Relaxed surfaces of Mo2O5 (C2/m)

Miller indices refer to the conventional cell with roughly a = 12.2 Å, b = 3.9 Å, c = 4.1 Å, beta = 90.3°. A slab's termination, or an adsorbate's site, needn't be the most stable one. Unless it was free, the lattice is the bulk crystal's, which may come from another functional.

A (311) slab with O added as an adsorbate (16 Mo and 41 O atoms, net moment 2 μB), relaxed in r2SCAN+U with the first 14 atoms held:
57
Lattice="5.6526 0 0 2.2071 14.8198 0 0 0 25.9789" pbc="T T F"
O 3.121 6.917 5.843
O 7.046 14.325 5.842
Mo 2.948 6.879 7.513
Mo 6.882 14.291 7.513
O 1.448 6.011 7.909
O 5.389 13.417 7.92
O 4.509 1.157 8.178
O 2.785 8.564 8.181
O 4.336 6.043 8.298
O 2.625 13.46 8.293
O 5.895 3.471 8.542
O 4.167 10.881 8.541
Mo 5.848 5.253 9.305
Mo 4.125 12.661 9.307
Mo 5.089 2.24 9.726
Mo 3.255 9.692 9.706
O 1.852 4.579 10.393
O 3.328 1.972 10.531
O 2.783 11.477 10.456
O 5.634 11.786 10.543
O 0.596 1.338 10.615
O 4.74 3.985 10.647
O 5.916 6.678 10.566
O 4.452 8.865 10.601
O 4.446 14.158 10.578
O 1.531 9.291 10.695
Mo 2.947 3.758 11.449
Mo 6.828 11.106 11.595
Mo 2.264 0.613 11.912
Mo 6.098 7.993 11.881
O 2.129 2.423 12.526
O 3.764 0.172 12.76
O 5.763 9.831 12.776
O 7.108 12.499 12.828
O 3.191 5.014 12.861
O 1.64 7.267 12.898
O 2.833 10.252 12.858
O 4.504 7.643 13.03
O 3.232 14.768 12.98
Mo 4.024 9.437 13.786
O 5.653 3.275 13.936
Mo 7.239 13.992 13.98
Mo 3.104 6.434 14.123
O 3.116 8.251 14.9
O 5.628 13.301 15.017
O 5.104 0.752 15.204
O 2.053 1.972 15.278
Mo 0.391 2.304 15.28
O 4.542 10.608 15.263
O 2.771 13.017 15.251
O 1.768 5.69 15.419
O 4.534 5.832 15.394
Mo 4.358 12.353 15.791
Mo 5.935 5.346 16.36
O 5.772 3.528 16.749
O 4.513 12.474 17.461
O 5.956 6.217 17.794

A (311) slab with O added as an adsorbate (16 Mo and 41 O atoms, net moment 4 μB), relaxed in r2SCAN+U with the first 14 atoms held:
57
Lattice="5.6526 0 0 2.2071 14.8198 0 0 0 25.9789" pbc="T T F"
O 3.121 6.917 5.843
O 7.046 14.325 5.842
Mo 2.948 6.879 7.513
Mo 6.882 14.291 7.513
O 1.448 6.011 7.909
O 5.389 13.417 7.92
O 4.509 1.157 8.178
O 2.785 8.564 8.181
O 4.336 6.043 8.298
O 2.625 13.46 8.293
O 5.895 3.471 8.542
O 4.167 10.881 8.541
Mo 5.848 5.253 9.305
Mo 4.125 12.661 9.307
Mo 5.076 2.234 9.717
Mo 3.251 9.7 9.708
O 1.832 4.508 10.424
O 2.807 11.494 10.462
O 5.653 11.817 10.525
O 0.591 1.333 10.585
O 3.344 1.946 10.563
O 4.656 3.992 10.621
O 5.937 6.657 10.584
O 4.453 8.861 10.581
O 4.462 14.157 10.581
O 1.529 9.333 10.678
Mo 2.952 3.784 11.537
Mo 6.838 11.147 11.604
Mo 2.274 0.61 11.874
Mo 6.092 8.04 11.87
O 2.051 2.487 12.458
O 3.738 0.221 12.766
O 3.175 4.939 12.831
O 5.778 9.887 12.757
O 7.075 12.571 12.819
O 1.665 7.359 12.885
O 2.831 10.326 12.871
O 4.508 7.734 13.028
O 3.234 14.799 12.952
O 5.511 3.277 13.81
Mo 4.034 9.522 13.812
Mo 7.26 14.035 14.005
Mo 3.117 6.601 14.136
O 3.195 8.413 15.025
O 1.992 2.086 15.139
O 5.664 13.39 15.072
O 5.079 0.809 15.186
Mo 5.978 2.393 15.193
O 2.797 13.082 15.242
O 4.585 10.716 15.274
O 1.736 5.741 15.401
O 4.554 5.963 15.41
Mo 4.384 12.434 15.825
Mo 5.935 5.43 16.367
O 5.723 3.581 16.663
O 4.512 12.546 17.497
O 5.999 6.256 17.831

A (311) slab (16 Mo and 40 O atoms, net moment 2 μB), relaxed in r2SCAN+U with the first 14 atoms held:
56
Lattice="5.6526 0 0 2.2071 14.8198 0 0 0 25.9789" pbc="T T F"
O 3.121 6.917 5.843
O 7.046 14.325 5.842
Mo 2.948 6.879 7.513
Mo 6.882 14.291 7.513
O 1.448 6.011 7.909
O 5.389 13.417 7.92
O 4.509 1.157 8.178
O 2.785 8.564 8.181
O 4.336 6.043 8.298
O 2.625 13.46 8.293
O 5.895 3.471 8.542
O 4.167 10.881 8.541
Mo 5.848 5.253 9.305
Mo 4.125 12.661 9.307
Mo 4.969 2.305 9.717
Mo 3.259 9.702 9.708
O 4.53 4.103 10.48
O 2.822 11.504 10.479
O 5.661 11.858 10.471
O 4.447 14.203 10.499
O 0.487 1.442 10.62
O 1.751 4.449 10.572
O 5.98 6.65 10.606
O 4.478 8.855 10.554
O 3.208 2.008 10.692
O 1.538 9.324 10.661
Mo 6.833 11.191 11.591
Mo 2.952 3.814 11.657
Mo 2.22 0.599 11.813
Mo 6.11 8.064 11.846
O 3.628 0.162 12.748
O 5.774 9.906 12.723
O 1.82 2.499 12.802
O 3.131 14.749 12.825
O 4.605 3.026 12.866
O 3.013 5.175 12.947
O 2.82 10.306 12.871
O 6.971 12.481 12.869
O 1.646 7.489 12.977
O 4.484 7.753 12.958
Mo 4.092 9.595 13.768
Mo 5.889 2.504 13.956
Mo 7.21 14.07 13.996
Mo 3.154 6.685 14.134
O 5.296 1.132 14.871
O 3.421 8.423 15.046
O 4.649 10.856 15.139
O 4.712 5.861 15.177
O 2.842 13.169 15.288
O 5.697 13.585 15.266
O 0.848 3.608 15.388
O 1.932 6.238 15.647
Mo 4.401 12.523 15.859
Mo 6.13 5.287 16.064
O 4.436 12.471 17.542
O 5.86 5.263 17.722

A (311) slab with O2H added as an adsorbate (1 H, 16 Mo and 42 O atoms, net moment 1 μB), relaxed in r2SCAN+U with the first 14 atoms held:
59
Lattice="5.6526 0 0 2.2071 14.8198 0 0 0 25.9789" pbc="T T F"
O 3.121 6.917 5.843
O 7.046 14.325 5.842
Mo 2.948 6.879 7.513
Mo 6.882 14.291 7.513
O 1.448 6.011 7.909
O 5.389 13.417 7.92
O 4.509 1.157 8.178
O 2.785 8.564 8.181
O 4.336 6.043 8.298
O 2.625 13.46 8.293
O 5.895 3.471 8.542
O 4.167 10.881 8.541
Mo 5.848 5.253 9.305
Mo 4.125 12.661 9.307
Mo 5.04 2.266 9.711
Mo 3.293 9.683 9.703
O 4.591 4.043 10.507
O 1.798 4.418 10.511
O 2.814 11.46 10.464
O 5.675 11.792 10.507
O 0.613 1.436 10.569
O 5.986 6.637 10.604
O 4.51 8.855 10.577
O 4.275 14.046 10.609
O 3.323 1.898 10.712
O 1.574 9.283 10.711
Mo 2.957 3.742 11.594
Mo 6.849 11.118 11.577
Mo 2.255 0.607 11.88
Mo 6.143 8.003 11.89
O 1.916 2.462 12.749
O 5.796 9.845 12.768
O 4.711 2.832 12.944
O 3.126 5.087 12.899
O 2.866 10.309 12.877
O 7.031 12.491 12.861
O 5.667 14.758 12.921
O 0.644 0.272 13.013
O 1.646 7.321 12.976
O 4.512 7.693 12.997
Mo 4.066 9.474 13.769
Mo 5.908 2.035 13.881
Mo 7.184 13.885 14.131
Mo 3.199 6.504 14.185
O 3.16 8.304 14.92
O 4.919 0.82 15.014
O 2.036 1.158 15.087
O 2.998 13.075 15.165
O 4.719 5.848 15.257
O 4.593 10.58 15.304
O 6.065 3.3 15.401
O 5.894 13.147 15.517
O 1.97 5.762 15.585
H 3.727 1.442 15.726
O 2.817 1.929 15.817
Mo 4.412 12.271 15.946
Mo 6.08 4.98 16.044
O 4.264 12.268 17.619
O 5.924 4.98 17.719

A (311) slab with O2H added as an adsorbate (1 H, 16 Mo and 42 O atoms, net moment 1 μB), relaxed in r2SCAN+U with the first 14 atoms held:
59
Lattice="5.6526 0 0 2.2071 14.8198 0 0 0 25.9789" pbc="T T F"
O 3.121 6.917 5.843
O 7.046 14.325 5.842
Mo 2.948 6.879 7.513
Mo 6.882 14.291 7.513
O 1.448 6.011 7.909
O 5.389 13.417 7.92
O 4.509 1.157 8.178
O 2.785 8.564 8.181
O 4.336 6.043 8.298
O 2.625 13.46 8.293
O 5.895 3.471 8.542
O 4.167 10.881 8.541
Mo 5.848 5.253 9.305
Mo 4.125 12.661 9.307
Mo 5.011 2.276 9.696
Mo 3.299 9.684 9.708
O 4.535 4.053 10.463
O 1.745 4.39 10.497
O 2.861 11.459 10.5
O 5.718 11.838 10.523
O 0.577 1.45 10.571
O 5.974 6.633 10.612
O 4.519 8.845 10.572
O 4.245 14.046 10.605
O 3.285 1.879 10.697
O 1.575 9.32 10.699
Mo 2.922 3.712 11.572
Mo 6.885 11.16 11.605
Mo 2.183 0.607 11.877
Mo 6.126 8.049 11.858
O 5.83 9.906 12.75
O 1.872 2.461 12.759
O 3.097 5.104 12.842
O 4.582 2.895 12.873
O 1.69 7.398 12.908
O 2.989 10.236 12.945
O 7.087 12.522 12.899
O 0.552 0.308 12.985
O 4.519 7.694 13.016
O 5.545 14.748 12.975
Mo 5.793 2.095 13.782
Mo 4.173 9.469 13.925
Mo 3.161 6.529 14.064
Mo 7.067 13.952 14.159
O 4.946 0.932 14.957
O 4.692 5.687 15.11
O 3.249 8.278 15.083
O 5.985 8.64 15.098
O 0.669 3.267 15.269
O 2.98 13.314 15.25
O 4.306 10.771 15.42
O 1.936 5.881 15.453
O 5.881 13.242 15.547
H 2.041 8.949 15.701
O 6.793 9.462 15.738
Mo 6.101 4.959 15.9
Mo 4.322 12.46 16.036
O 5.917 4.964 17.57
O 4.156 12.487 17.71

A (311) slab (16 Mo and 40 O atoms), relaxed in r2SCAN+U with the first 14 atoms held:
56
Lattice="5.6526 0 0 2.2071 14.8198 0 0 0 25.9789" pbc="T T F"
O 3.121 6.917 5.843
O 7.046 14.325 5.842
Mo 2.948 6.879 7.513
Mo 6.882 14.291 7.513
O 1.448 6.011 7.909
O 5.389 13.417 7.92
O 4.509 1.157 8.178
O 2.785 8.564 8.181
O 4.336 6.043 8.298
O 2.625 13.46 8.293
O 5.895 3.471 8.542
O 4.167 10.881 8.541
Mo 5.848 5.253 9.305
Mo 4.125 12.661 9.307
Mo 5.024 2.271 9.702
Mo 3.3 9.681 9.704
O 4.565 4.049 10.489
O 1.768 4.39 10.492
O 2.838 11.459 10.491
O 5.693 11.796 10.495
O 0.601 1.44 10.555
O 6.008 6.627 10.617
O 4.53 8.848 10.554
O 4.285 14.035 10.621
O 3.306 1.884 10.707
O 1.583 9.294 10.711
Mo 2.938 3.73 11.584
Mo 6.865 11.14 11.588
Mo 2.212 0.61 11.879
Mo 6.142 8.019 11.88
O 1.873 2.464 12.753
O 5.799 9.871 12.755
O 4.575 2.871 12.921
O 3.107 5.12 12.851
O 2.847 10.282 12.925
O 7.03 12.529 12.855
O 0.566 0.292 12.955
O 1.648 7.386 13.004
O 4.494 7.701 12.951
O 5.574 14.795 13.005
Mo 5.82 2.079 13.788
Mo 4.094 9.488 13.789
Mo 3.183 6.524 14.13
Mo 7.109 13.934 14.135
O 5.075 0.882 15.001
O 3.362 8.288 15.008
O 4.776 5.709 15.097
O 3.046 13.121 15.106
O 0.705 3.264 15.263
O 4.627 10.674 15.264
O 2.01 5.853 15.547
O 5.933 13.262 15.552
Mo 6.145 4.942 15.925
Mo 4.415 12.35 15.929
O 5.904 4.912 17.587
O 4.177 12.316 17.592
